Relaxed structures from a DFT study of Mn on Si's site in Si3N4 (P63/m)

They can include metastable forms and reference structures, such as a clean host or a free molecule. Learned potentials proposed many of the starting structures, and made any amorphous part.

A periodic cell (MnN96Si71, charge -2, net moment 5 μB), relaxed in HSE06:
168
Lattice="0 -13.173 0 11.4082 -6.5865 0 -3.8027 6.5865 11.6245" pbc="T T T"
N 4.974 -8.729 0.489
N 8.6 -15.33 0.741
Si 5.392 -14.715 0.725
Si 10.016 -14.328 0.728
N 5.271 -13.004 0.71
N 1.352 -11.231 0.725
N 8.98 -11.198 0.728
Si -0.21 -10.497 0.722
Si 7.384 -10.48 0.731
N -0.038 -8.785 0.678
N 7.661 -8.775 0.729
Si 1.569 -8.107 0.734
Si 9.23 -8.1 0.728
Si 6.27 -7.733 0.682
N 1.372 -6.369 0.702
N 9.039 -6.375 0.725
N 5.182 -4.634 0.721
Si 3.594 -3.934 0.726
N 1.027 -2.226 0.705
N 3.799 -2.217 0.725
Si 2.409 -1.183 0.723
N 10.382 -17.567 2.179
Si 7.805 -15.853 2.187
N 6.212 -15.179 2.185
N 2.287 -13.457 2.176
N 9.99 -13.381 2.185
Si 5.182 -12.063 2.182
Si 2.207 -11.709 2.179
Si 9.809 -11.654 2.182
N 3.774 -11.215 2.183
N 6.593 -11.014 2.18
Mn 4.101 -9.256 2.18
N 2.269 -8.496 2.179
N 10.08 -8.535 2.175
N 6.236 -6.803 2.178
Si 1.373 -5.46 2.179
Si 8.993 -5.427 2.178
Si 6.02 -5.095 2.179
N -0.004 -4.404 2.176
N 2.787 -4.44 2.179
N 7.607 -4.395 2.182
Si 0.228 -2.697 2.172
N 8.601 -15.33 3.635
Si 5.393 -14.716 3.644
Si 10.016 -14.327 3.641
N 1.352 -11.232 3.632
N 8.979 -11.199 3.635
Si -0.209 -10.496 3.636
Si 7.383 -10.48 3.629
N 7.66 -8.775 3.623
Si 1.57 -8.106 3.624
Si 9.229 -8.101 3.623
N 9.039 -6.375 3.63
N 5.183 -4.632 3.637
Si 3.594 -3.935 3.633
N 1.028 -2.226 3.637
N 3.8 -2.217 3.637
Si 2.409 -1.183 3.628
N 5.273 -13.004 3.655
N -0.037 -8.785 3.684
Si 6.269 -7.733 3.674
N 1.372 -6.369 3.656
N 4.974 -8.73 3.872
Si 5.19 -12.019 5.08
Si 2.223 -11.648 5.068
N 3.811 -10.977 5.117
N 6.607 -11.018 5.091
Si 4.033 -9.24 5.119
N 2.415 -8.563 5.096
N -1.426 -6.788 5.095
N 6.294 -6.746 5.126
Si 1.37 -5.433 5.096
Si 8.988 -5.431 5.084
Si -1.603 -5.064 5.088
Si 6.034 -5.053 5.095
N -0.012 -4.395 5.103
N 2.785 -4.423 5.092
N 7.621 -4.374 5.084
Si 0.209 -2.688 5.081
Si 7.818 -2.666 5.09
N -1.361 -1.961 5.084
N 6.222 -2 5.102
N 2.398 -0.213 5.07
N -1.023 2.176 5.092
N 8.623 -15.336 6.542
N 5.217 -12.971 6.543
N 1.376 -11.208 6.531
N 8.979 -11.197 6.547
Si -0.206 -10.499 6.536
Si 7.391 -10.497 6.537
N 7.599 -8.782 6.533
Si 1.594 -8.111 6.539
Si 9.189 -8.108 6.529
Si -1.377 -7.737 6.544
Si 6.217 -7.735 6.544
N 9.026 -6.381 6.536
N 5.181 -4.609 6.544
Si 3.592 -3.915 6.541
N 1.023 -2.177 6.518
N 3.8 -2.198 6.54
Si 5.39 -1.522 6.544
Si 2.422 -1.152 6.526
N -0.004 -8.782 6.558
N 4.808 -8.738 6.608
N 1.402 -6.383 6.55
Si 5.184 -12.017 7.991
N 3.804 -10.974 8.013
N 6.588 -10.999 7.992
Si 4.007 -9.253 8.024
N 2.415 -8.564 8.005
N -1.409 -6.787 7.997
N 6.205 -6.784 8.005
Si 1.377 -5.433 7.999
Si -1.591 -5.059 7.998
Si 6.018 -5.065 7.995
N 0 -4.388 7.982
N 2.787 -4.418 7.993
N 7.61 -4.388 7.981
Si 0.205 -2.668 7.963
Si 7.817 -2.673 7.988
N -1.387 -1.976 7.975
N 6.23 -1.973 7.995
N 2.404 -0.201 7.973
Si -2.419 1.152 7.985
Si 2.215 1.521 7.983
N -1.016 2.174 7.99
Si 7.396 -10.498 9.446
N 7.601 -8.782 9.429
Si -1.381 -7.737 9.449
N 1.409 -6.384 9.449
N 5.181 -4.607 9.442
Si 3.59 -3.912 9.448
N 1.008 -2.152 9.378
N 3.801 -2.197 9.439
Si -2.21 -1.527 9.442
Si 5.391 -1.519 9.447
Si 2.418 -1.149 9.435
N -2.397 0.204 9.432
N 5.224 0.206 9.441
N 1.376 1.973 9.437
Si -0.21 2.673 9.443
N -2.78 4.409 9.436
N -0.007 -8.784 9.45
N 4.817 -8.748 9.47
Si 1.584 -8.109 9.45
Si 6.225 -7.737 9.451
N -2.428 -4.62 9.45
Si 5.184 -12.017 10.895
N 3.817 -10.961 10.906
N 6.583 -10.998 10.89
Si 4.013 -9.252 10.912
N 2.415 -8.588 10.894
N -1.409 -6.799 10.904
N 6.181 -6.786 10.901
Si 1.386 -5.432 10.91
Si -1.58 -5.06 10.913
Si 6.004 -5.064 10.901
N 0.008 -4.39 10.872
N 2.805 -4.432 10.893
N 7.596 -4.395 10.869
Si 0.231 -2.653 10.866
Si 7.817 -2.688 10.882
N -1.388 -1.977 10.885
N 6.248 -1.959 10.889
N 2.494 -0.161 10.854
Si -2.431 1.153 10.887
Si 2.231 1.532 10.886
N -1.019 2.165 10.891

A periodic cell (MnN96Si71, charge -1, net moment 4 μB), relaxed in HSE06:
168
Lattice="0 -13.173 0 11.4082 -6.5865 0 -3.8027 6.5865 11.6245" pbc="T T T"
Si 5.373 -14.704 0.731
N 5.197 -12.97 0.736
N 1.374 -11.202 0.726
N 8.984 -11.213 0.729
Si -0.215 -10.484 0.726
Si 7.397 -10.512 0.727
N 0.044 -8.778 0.72
N 4.832 -8.787 0.725
N 7.605 -8.794 0.729
Si 1.619 -8.102 0.719
Si 9.196 -8.118 0.733
Si 6.223 -7.755 0.724
N 1.424 -6.376 0.725
N 9.038 -6.397 0.736
N 5.157 -4.634 0.729
Si 3.584 -3.911 0.731
N 1.002 -2.163 0.728
Si 2.411 -1.153 0.733
Si 10.068 -14.322 0.759
N 3.772 -2.199 0.763
N 8.741 -15.331 0.902
N 10.403 -17.598 2.182
Si 7.835 -15.83 2.213
N 6.223 -15.151 2.19
N 2.384 -13.374 2.185
N 10.066 -13.347 2.208
Si 5.18 -12.023 2.183
Si 2.206 -11.65 2.18
Si 9.83 -11.643 2.187
N 3.8 -10.981 2.183
N 6.588 -11.006 2.182
Si 4.017 -9.269 2.172
N 2.441 -8.55 2.177
N 10.029 -8.567 2.188
N 6.201 -6.792 2.169
Si 1.379 -5.431 2.18
Si 8.988 -5.429 2.178
Si 6.02 -5.06 2.173
N 0.009 -4.377 2.179
N 2.779 -4.411 2.186
N 7.61 -4.387 2.199
Si 0.212 -2.667 2.183
Si 5.396 -14.697 3.637
Si 10.025 -14.321 3.64
N 5.209 -12.97 3.638
N 1.376 -11.197 3.635
N 8.983 -11.196 3.637
Si -0.212 -10.497 3.631
Si 7.395 -10.499 3.634
N -0.003 -8.782 3.627
N 4.827 -8.762 3.614
N 7.605 -8.783 3.632
Si 1.588 -8.107 3.623
Si 9.195 -8.106 3.636
Si 6.226 -7.738 3.623
N 1.415 -6.381 3.631
N 9.016 -6.381 3.634
N 5.177 -4.617 3.629
Si 3.593 -3.911 3.633
N 1.018 -2.166 3.634
N 3.8 -2.195 3.646
Si 2.425 -1.151 3.636
N 8.617 -15.33 3.687
Si 5.182 -12.018 5.088
Si 2.212 -11.647 5.087
N 3.804 -10.974 5.076
N 6.59 -11.002 5.086
Si 4.011 -9.255 5.061
N 2.422 -8.56 5.072
N -1.401 -6.784 5.097
N 6.205 -6.786 5.071
Si 1.382 -5.433 5.083
Si 8.986 -5.43 5.085
Si -1.588 -5.063 5.089
Si 6.016 -5.063 5.081
N 0.004 -4.388 5.081
N 2.785 -4.412 5.086
N 7.607 -4.387 5.1
Si 0.212 -2.672 5.083
Si 7.813 -2.667 5.113
N -1.374 -1.97 5.087
N 6.222 -1.974 5.098
N 2.394 -0.2 5.088
N -1.018 2.174 5.084
N 5.211 -12.968 6.541
N 1.374 -11.204 6.539
N 8.984 -11.195 6.539
Si -0.211 -10.498 6.537
Si 7.395 -10.498 6.539
N -0.003 -8.781 6.528
N 7.606 -8.782 6.535
N 4.816 -8.744 6.486
Si 1.593 -8.112 6.533
Si 9.197 -8.106 6.54
Si -1.379 -7.737 6.545
Si 6.225 -7.735 6.528
N 1.409 -6.383 6.532
N 9.021 -6.381 6.536
N 5.178 -4.613 6.534
Si 3.592 -3.912 6.539
N 1.024 -2.176 6.533
N 3.798 -2.195 6.544
Si 5.389 -1.519 6.544
Si 2.423 -1.15 6.54
N 8.622 -15.337 6.559
Si 5.185 -12.014 7.996
N 3.807 -10.973 7.975
N 6.601 -11.011 7.989
Si 4.033 -9.243 7.96
N 2.42 -8.565 7.98
N -1.417 -6.787 7.996
N 6.265 -6.761 7.96
Si 1.378 -5.437 7.988
Si -1.595 -5.064 7.994
Si 6.027 -5.057 7.984
N -0.001 -4.394 7.98
N 2.785 -4.418 7.989
N 7.613 -4.377 7.998
Si 0.216 -2.682 7.982
Si 7.815 -2.666 8.004
N -1.359 -1.963 7.985
N 6.223 -1.982 7.993
N 2.395 -0.206 7.994
Si -2.425 1.156 7.988
Si 2.217 1.527 7.996
N -1.024 2.174 7.984
N 4.937 -8.742 9.27
Si 7.391 -10.484 9.445
N -0.031 -8.786 9.41
N 7.65 -8.778 9.445
Si 1.57 -8.118 9.439
Si -1.392 -7.739 9.446
Si 6.266 -7.736 9.41
N 1.395 -6.383 9.434
N -2.428 -4.614 9.448
N 5.181 -4.628 9.442
Si 3.594 -3.925 9.445
N 1.029 -2.2 9.432
N 3.802 -2.207 9.445
Si -2.183 -1.515 9.445
Si 5.392 -1.531 9.446
Si 2.419 -1.168 9.44
N -2.379 0.21 9.443
N 5.234 0.19 9.438
N 1.355 1.953 9.44
Si -0.219 2.675 9.439
N -2.801 4.424 9.457
Si 5.19 -12.042 10.899
N 3.775 -11.102 10.9
N 6.583 -10.998 10.898
Mn 4.047 -9.278 10.899
N 2.302 -8.561 10.897
N -1.413 -6.793 10.902
N 6.222 -6.804 10.897
Si 1.378 -5.451 10.897
Si -1.593 -5.067 10.899
Si 6.017 -5.088 10.898
N 0.002 -4.4 10.895
N 2.787 -4.429 10.898
N 7.604 -4.393 10.9
Si 0.227 -2.688 10.891
Si 7.807 -2.678 10.904
N -1.339 -1.955 10.894
N 6.22 -1.985 10.902
N 2.352 -0.24 10.894
Si -2.421 1.157 10.896
Si 2.186 1.491 10.897
N -1.026 2.185 10.897

A periodic cell (MnN96Si71, net moment 3 μB), relaxed in HSE06:
168
Lattice="0 -13.173 0 11.4082 -6.5865 0 -3.8027 6.5865 11.6245" pbc="T T T"
N 8.621 -15.344 0.673
Si 5.388 -14.694 0.707
Si 10.026 -14.326 0.71
N 5.21 -12.968 0.72
N 1.375 -11.201 0.731
N 8.979 -11.2 0.723
Si -0.212 -10.498 0.726
Si 7.393 -10.498 0.725
N -0.002 -8.782 0.724
N 4.822 -8.762 0.725
N 7.602 -8.782 0.732
Si 1.59 -8.107 0.727
Si 9.193 -8.108 0.737
Si 6.223 -7.741 0.727
N 1.412 -6.381 0.728
N 9.016 -6.383 0.729
N 5.175 -4.618 0.725
Si 3.59 -3.912 0.726
N 3.798 -2.196 0.722
Si 2.421 -1.151 0.735
N 1.018 -2.169 0.751
Si 7.812 -15.856 2.115
N 10.392 -17.587 2.179
N 6.225 -15.15 2.153
N 2.396 -13.377 2.189
N 10.026 -13.363 2.157
Si 5.183 -12.018 2.173
Si 2.21 -11.652 2.183
Si 9.821 -11.645 2.173
N 3.802 -10.979 2.177
N 6.586 -10.999 2.177
Si 4.015 -9.263 2.175
N 2.432 -8.556 2.177
N 10.032 -8.563 2.188
N 6.194 -6.794 2.181
Si 1.38 -5.431 2.179
Si 8.989 -5.433 2.181
Si 6.014 -5.069 2.177
N 0.004 -4.385 2.187
N 2.784 -4.41 2.18
N 7.604 -4.399 2.16
Si 0.213 -2.671 2.196
N 8.661 -15.34 3.484
Si 5.399 -14.691 3.605
Si 10.042 -14.321 3.602
N 5.216 -12.968 3.626
N 1.372 -11.204 3.636
N 8.98 -11.21 3.631
Si -0.21 -10.491 3.629
Si 7.395 -10.504 3.632
N 0.011 -8.778 3.63
N 4.824 -8.769 3.627
N 7.606 -8.786 3.636
Si 1.6 -8.105 3.63
Si 9.198 -8.115 3.639
Si 6.225 -7.746 3.629
N 1.412 -6.38 3.633
N 9.031 -6.389 3.633
N 5.177 -4.616 3.63
Si 3.593 -3.912 3.631
N 1.022 -2.175 3.646
N 3.808 -2.196 3.631
Si 2.426 -1.154 3.639
Si 5.185 -12.025 5.085
Si 2.211 -11.653 5.087
N 3.805 -10.983 5.083
N 6.589 -11.005 5.086
Si 4.018 -9.267 5.078
N 2.436 -8.556 5.081
N -1.434 -6.813 5.086
N 6.189 -6.798 5.082
Si 1.383 -5.431 5.084
Si 9.008 -5.45 5.088
Si -1.597 -5.079 5.087
Si 6.005 -5.072 5.084
N -0.004 -4.4 5.088
N 2.784 -4.407 5.085
N 7.61 -4.446 5.087
Si 0.212 -2.682 5.094
Mn 7.881 -2.642 5.086
N -1.374 -1.978 5.091
N 6.224 -1.943 5.085
N 2.399 -0.205 5.091
N -1.027 2.196 5.087
N 5.217 -12.968 6.545
N 1.372 -11.205 6.538
N 8.981 -11.209 6.542
Si -0.21 -10.491 6.544
Si 7.395 -10.504 6.54
N 0.011 -8.778 6.537
N 4.825 -8.768 6.529
N 7.606 -8.787 6.539
Si 1.599 -8.104 6.532
Si 9.199 -8.115 6.544
Si 6.226 -7.746 6.534
N 1.412 -6.38 6.536
N 9.032 -6.389 6.544
N 5.178 -4.616 6.538
Si 3.593 -3.911 6.539
N 1.022 -2.176 6.542
N 3.809 -2.195 6.542
Si 2.426 -1.155 6.542
Si -1.367 -7.734 6.568
Si 5.4 -1.518 6.565
N 8.662 -15.341 6.689
Si 5.183 -12.018 7.997
N 3.801 -10.979 7.987
N 6.587 -11 7.994
Si 4.013 -9.264 7.977
N 2.43 -8.557 7.983
N -1.383 -6.775 8.014
N 6.197 -6.793 7.982
Si 1.38 -5.43 7.989
Si -1.586 -5.057 8
Si 6.014 -5.069 7.991
N 0.005 -4.384 7.992
N 2.784 -4.41 7.991
N 7.605 -4.4 8.014
Si 0.214 -2.671 7.995
N -1.375 -1.976 7.997
N 6.226 -1.978 8.017
N 2.395 -0.206 7.994
Si -2.419 1.152 7.996
Si 2.209 1.52 7.992
N -1.016 2.172 7.994
Si 7.813 -2.684 8.057
Si 7.394 -10.498 9.447
N -0.005 -8.781 9.441
N 4.823 -8.761 9.421
N 7.604 -8.782 9.443
Si 1.586 -8.106 9.432
Si 6.225 -7.74 9.435
N 1.411 -6.38 9.44
N 5.175 -4.617 9.443
Si 3.591 -3.912 9.445
N 1.018 -2.171 9.448
Si -2.212 -1.522 9.448
Si 2.421 -1.153 9.449
N -2.39 0.203 9.448
N 1.372 1.97 9.444
Si -0.213 2.675 9.446
Si -1.384 -7.738 9.46
N -2.427 -4.611 9.45
N 3.798 -2.196 9.452
Si 5.389 -1.521 9.463
N 5.21 0.205 9.45
N -2.788 4.416 9.499
Si 5.182 -12.018 10.901
N 3.8 -10.977 10.886
N 6.587 -11 10.899
Si 4.009 -9.26 10.864
N 2.421 -8.56 10.88
N -1.406 -6.786 10.911
N 6.199 -6.789 10.884
Si 1.38 -5.431 10.893
Si -1.591 -5.063 10.903
Si 6.013 -5.065 10.895
N 0.001 -4.389 10.896
N 2.783 -4.411 10.897
N 7.604 -4.39 10.912
Si 0.21 -2.674 10.898
Si 7.812 -2.674 10.933
N -1.376 -1.972 10.9
N 6.224 -1.975 10.914
N 2.393 -0.204 10.9
Si -2.423 1.154 10.9
Si 2.209 1.521 10.896
N -1.02 2.174 10.899

A periodic cell (MnN96Si71, charge +1, net moment 2 μB), relaxed in HSE06:
168
Lattice="0 -13.173 0 11.4082 -6.5865 0 -3.8027 6.5865 11.6245" pbc="T T T"
N 8.625 -15.35 0.726
Si 5.396 -14.693 0.726
Si 10.026 -14.33 0.724
N 5.21 -12.968 0.727
N 1.374 -11.2 0.725
N 8.98 -11.202 0.727
Si -0.212 -10.497 0.725
Si 7.393 -10.498 0.725
N 0 -8.781 0.729
N 4.823 -8.761 0.735
N 7.604 -8.782 0.725
Si 1.591 -8.108 0.733
Si 9.191 -8.104 0.708
Si 6.224 -7.739 0.729
N 1.41 -6.381 0.729
N 9.015 -6.381 0.723
N 5.176 -4.617 0.729
Si 3.593 -3.91 0.725
N 1.019 -2.177 0.712
N 3.802 -2.194 0.73
Si 2.424 -1.154 0.721
Si 0.194 -2.684 2.14
N 10.39 -17.584 2.178
Si 7.818 -15.85 2.176
N 6.233 -15.144 2.178
N 2.396 -13.371 2.174
N 9.999 -13.381 2.18
Si 5.181 -12.018 2.177
Si 9.811 -11.662 2.174
Si 2.21 -11.642 2.176
N 3.803 -10.975 2.181
N 6.585 -10.997 2.178
Si 4.017 -9.26 2.185
N 2.43 -8.557 2.184
N 10.029 -8.561 2.163
N 6.201 -6.792 2.183
Si 1.386 -5.432 2.176
Si 8.989 -5.43 2.174
Si 6.016 -5.067 2.179
N -0.002 -4.397 2.195
N 2.78 -4.402 2.182
N 7.607 -4.393 2.182
N 8.625 -15.351 3.631
Si 5.405 -14.691 3.63
Si 10.026 -14.336 3.626
N 5.207 -12.968 3.632
N 1.374 -11.199 3.632
N 8.975 -11.203 3.629
Si -0.213 -10.5 3.632
Si 7.384 -10.497 3.629
N 0 -8.783 3.636
N 4.827 -8.762 3.637
N 7.61 -8.782 3.636
Si 1.592 -8.119 3.634
Si 9.189 -8.1 3.599
Si 6.224 -7.737 3.635
N 1.416 -6.384 3.633
N 9.028 -6.384 3.632
N 5.177 -4.619 3.634
Si 3.601 -3.908 3.626
N 1.023 -2.152 3.586
N 3.807 -2.193 3.636
Si 2.457 -1.127 3.628
Si 5.18 -12.018 5.085
Si 2.21 -11.638 5.086
N 3.804 -10.975 5.086
N 6.587 -10.998 5.085
Si 4.019 -9.26 5.089
N 2.431 -8.555 5.088
N -1.413 -6.797 5.084
N 6.202 -6.791 5.087
Si 1.439 -5.469 5.087
Si 8.989 -5.432 5.086
Si -1.655 -5.095 5.085
Si 6.017 -5.067 5.086
N -0.004 -4.419 5.086
N 2.781 -4.392 5.086
N 7.608 -4.395 5.085
Mn 0.238 -2.703 5.086
Si 7.82 -2.679 5.083
N -1.377 -1.982 5.086
N 6.235 -1.971 5.083
N 2.392 -0.197 5.086
N -1.018 2.174 5.086
N 8.625 -15.351 6.535
N 5.207 -12.967 6.537
N 1.374 -11.199 6.54
N 8.975 -11.203 6.541
Si -0.213 -10.5 6.54
Si 7.384 -10.497 6.541
N 0 -8.783 6.537
N 4.826 -8.762 6.541
N 7.61 -8.782 6.535
Si 1.593 -8.119 6.543
Si -1.381 -7.749 6.542
Si 6.223 -7.737 6.54
N 1.416 -6.384 6.541
N 9.028 -6.384 6.54
N 5.177 -4.619 6.538
Si 3.601 -3.908 6.546
N 3.807 -2.193 6.534
Si 5.405 -1.517 6.536
Si 2.457 -1.127 6.543
Si 9.189 -8.1 6.572
N 1.023 -2.152 6.585
Si 5.18 -12.018 7.992
N 3.803 -10.975 7.99
N 6.585 -10.997 7.992
Si 4.017 -9.26 7.994
N 2.43 -8.557 7.993
N -1.409 -6.794 7.989
N 6.2 -6.792 7.992
Si 1.386 -5.433 7.998
Si -1.597 -5.075 7.996
Si 6.015 -5.068 7.994
N -0.002 -4.397 7.977
N 2.78 -4.403 7.99
N 7.607 -4.394 7.989
Si 0.194 -2.684 8.032
Si 7.817 -2.677 7.987
N -1.379 -1.974 8.008
N 6.232 -1.971 7.987
N 2.396 -0.198 7.997
Si -2.419 1.157 7.997
Si 2.21 1.531 7.996
N -1.018 2.176 7.993
Si 7.392 -10.498 9.446
N 0 -8.781 9.444
N 4.822 -8.761 9.446
N 7.604 -8.782 9.445
Si 1.592 -8.108 9.447
Si -1.38 -7.743 9.444
Si 6.223 -7.741 9.446
N 1.41 -6.381 9.445
N -2.428 -4.615 9.443
N 5.176 -4.617 9.443
Si 3.592 -3.91 9.447
N 3.802 -2.194 9.44
Si 5.394 -1.519 9.438
N -2.393 0.205 9.448
N 5.21 0.206 9.442
N 1.373 1.973 9.448
Si -0.212 2.676 9.447
N -2.782 4.41 9.437
N 1.019 -2.177 9.46
Si -2.217 -1.518 9.463
Si 2.424 -1.153 9.451
Si 5.182 -12.017 10.895
N 3.802 -10.977 10.898
N 6.586 -10.998 10.897
Si 4.013 -9.261 10.898
N 2.428 -8.557 10.899
N -1.411 -6.791 10.895
N 6.197 -6.791 10.898
Si 1.381 -5.432 10.899
Si -1.593 -5.066 10.898
Si 6.012 -5.068 10.896
N -0.001 -4.391 10.895
N 2.783 -4.411 10.897
N 7.604 -4.391 10.901
Si 0.21 -2.676 10.913
Si 7.815 -2.676 10.883
N -1.375 -1.971 10.907
N 6.23 -1.972 10.888
N 2.393 -0.204 10.901
Si -2.422 1.156 10.9
Si 2.21 1.522 10.9
N -1.02 2.177 10.899

A periodic cell (MnN96Si71, charge +1, net moment 2 μB), relaxed in HSE06:
168
Lattice="0 -13.173 0 11.4082 -6.5865 0 -3.8027 6.5865 11.6245" pbc="T T T"
N 8.625 -15.35 0.711
Si 5.389 -14.691 0.708
Si 10.03 -14.327 0.72
N 5.213 -12.968 0.722
N 1.374 -11.204 0.729
N 8.98 -11.2 0.724
Si -0.209 -10.497 0.724
Si 7.394 -10.497 0.724
N 0.001 -8.781 0.729
N 4.823 -8.764 0.725
N 7.606 -8.781 0.729
Si 1.594 -8.107 0.725
Si 9.197 -8.108 0.732
Si 6.225 -7.744 0.723
N 1.409 -6.381 0.726
N 9.017 -6.381 0.729
N 5.178 -4.616 0.726
Si 3.591 -3.912 0.724
N 1.021 -2.175 0.734
N 3.802 -2.196 0.725
Si 2.422 -1.153 0.728
Si 7.801 -15.858 2.139
N 10.387 -17.576 2.182
N 6.227 -15.148 2.163
N 2.399 -13.378 2.182
N 10.003 -13.372 2.174
Si 5.187 -12.017 2.173
Si 2.214 -11.654 2.178
Si 9.816 -11.643 2.176
N 3.805 -10.98 2.182
N 6.588 -10.998 2.178
Si 4.016 -9.264 2.176
N 2.431 -8.558 2.178
N 10.036 -8.557 2.184
N 6.197 -6.795 2.179
Si 1.379 -5.432 2.177
Si 8.992 -5.433 2.175
Si 6.01 -5.075 2.173
N 0.001 -4.389 2.18
N 2.783 -4.411 2.178
N 7.604 -4.397 2.194
Si 0.215 -2.674 2.185
N 8.63 -15.325 3.586
Si 5.387 -14.687 3.598
Si 10.064 -14.301 3.627
N 5.226 -12.971 3.631
N 1.375 -11.206 3.634
N 8.981 -11.199 3.631
Si -0.201 -10.495 3.625
Si 7.393 -10.5 3.631
N 0.006 -8.78 3.635
N 4.823 -8.765 3.63
N 7.606 -8.783 3.635
Si 1.603 -8.105 3.63
Si 9.199 -8.119 3.634
Si 6.225 -7.75 3.626
N 1.405 -6.381 3.632
N 9.022 -6.384 3.632
N 5.173 -4.616 3.629
Si 3.582 -3.91 3.628
N 1.025 -2.176 3.636
N 3.808 -2.196 3.635
Si 2.422 -1.151 3.634
Si 5.187 -12.019 5.085
Si 2.215 -11.653 5.086
N 3.806 -10.982 5.085
N 6.588 -11 5.085
Si 4.018 -9.266 5.082
N 2.434 -8.558 5.083
N -1.41 -6.784 5.085
N 6.193 -6.797 5.084
Si 9.046 -5.469 5.086
Si 1.379 -5.432 5.084
Si -1.592 -5.052 5.085
Si 5.952 -5.095 5.084
N 0.002 -4.388 5.085
N 2.785 -4.412 5.084
N 7.603 -4.42 5.086
Si 0.217 -2.674 5.088
Mn 7.844 -2.704 5.085
N -1.371 -1.969 5.088
N 6.229 -1.982 5.085
N 2.4 -0.205 5.087
N -1.021 2.194 5.086
N 5.226 -12.97 6.539
N 1.375 -11.206 6.538
N 8.981 -11.199 6.54
Si -0.201 -10.495 6.546
Si 7.393 -10.5 6.539
N 0.005 -8.78 6.534
N 4.824 -8.765 6.534
N 7.606 -8.783 6.536
Si 1.603 -8.104 6.535
Si 9.199 -8.119 6.542
Si -1.345 -7.714 6.543
Si 6.225 -7.75 6.542
N 1.405 -6.381 6.536
N 9.022 -6.384 6.541
N 5.173 -4.616 6.54
Si 3.582 -3.91 6.541
N 1.025 -2.176 6.54
N 3.808 -2.196 6.535
Si 2.422 -1.151 6.539
N 8.63 -15.325 6.585
Si 5.387 -1.514 6.571
Si 5.188 -12.017 7.996
N 3.805 -10.98 7.989
N 6.588 -10.997 7.992
Si 4.016 -9.264 7.986
N 2.431 -8.558 7.986
N -1.405 -6.785 7.996
N 6.198 -6.795 7.988
Si 1.379 -5.431 7.991
Si -1.592 -5.056 7.995
Si 6.01 -5.075 7.995
N 0.001 -4.389 7.99
N 2.783 -4.411 7.991
N 7.605 -4.397 7.976
Si 0.215 -2.674 7.994
Si 7.801 -2.685 8.031
N -1.372 -1.971 7.993
N 6.228 -1.974 8.007
N 2.399 -0.206 7.992
Si -2.416 1.153 7.998
Si 2.214 1.519 7.993
N -1.021 2.183 7.99
Si 7.395 -10.497 9.446
N 0 -8.781 9.44
N 4.824 -8.763 9.436
N 7.607 -8.781 9.444
Si 1.592 -8.105 9.437
Si 6.226 -7.743 9.444
N 1.409 -6.381 9.441
N -2.428 -4.614 9.447
N 5.178 -4.616 9.442
Si 3.591 -3.912 9.446
N 1.02 -2.175 9.445
N 3.802 -2.196 9.445
Si -2.209 -1.522 9.447
Si 2.421 -1.154 9.446
N -2.392 0.205 9.444
N 5.214 0.205 9.448
N 1.374 1.969 9.443
Si -0.209 2.676 9.447
Si -1.378 -7.74 9.45
Si 5.389 -1.519 9.462
N -2.783 4.409 9.459
Si 5.185 -12.017 10.899
N 3.802 -10.978 10.9
N 6.586 -10.996 10.899
Si 4.013 -9.263 10.882
N 2.428 -8.558 10.888
N -1.409 -6.791 10.9
N 6.196 -6.791 10.894
Si 1.38 -5.431 10.894
Si -1.591 -5.065 10.899
Si 6.013 -5.066 10.897
N 0 -4.391 10.897
N 2.784 -4.412 10.896
N 7.606 -4.391 10.895
Si 0.212 -2.675 10.897
Si 7.816 -2.676 10.913
N -1.374 -1.97 10.898
N 6.232 -1.971 10.906
N 2.395 -0.205 10.898
Si -2.421 1.154 10.899
Si 2.211 1.519 10.896
N -1.019 2.176 10.897
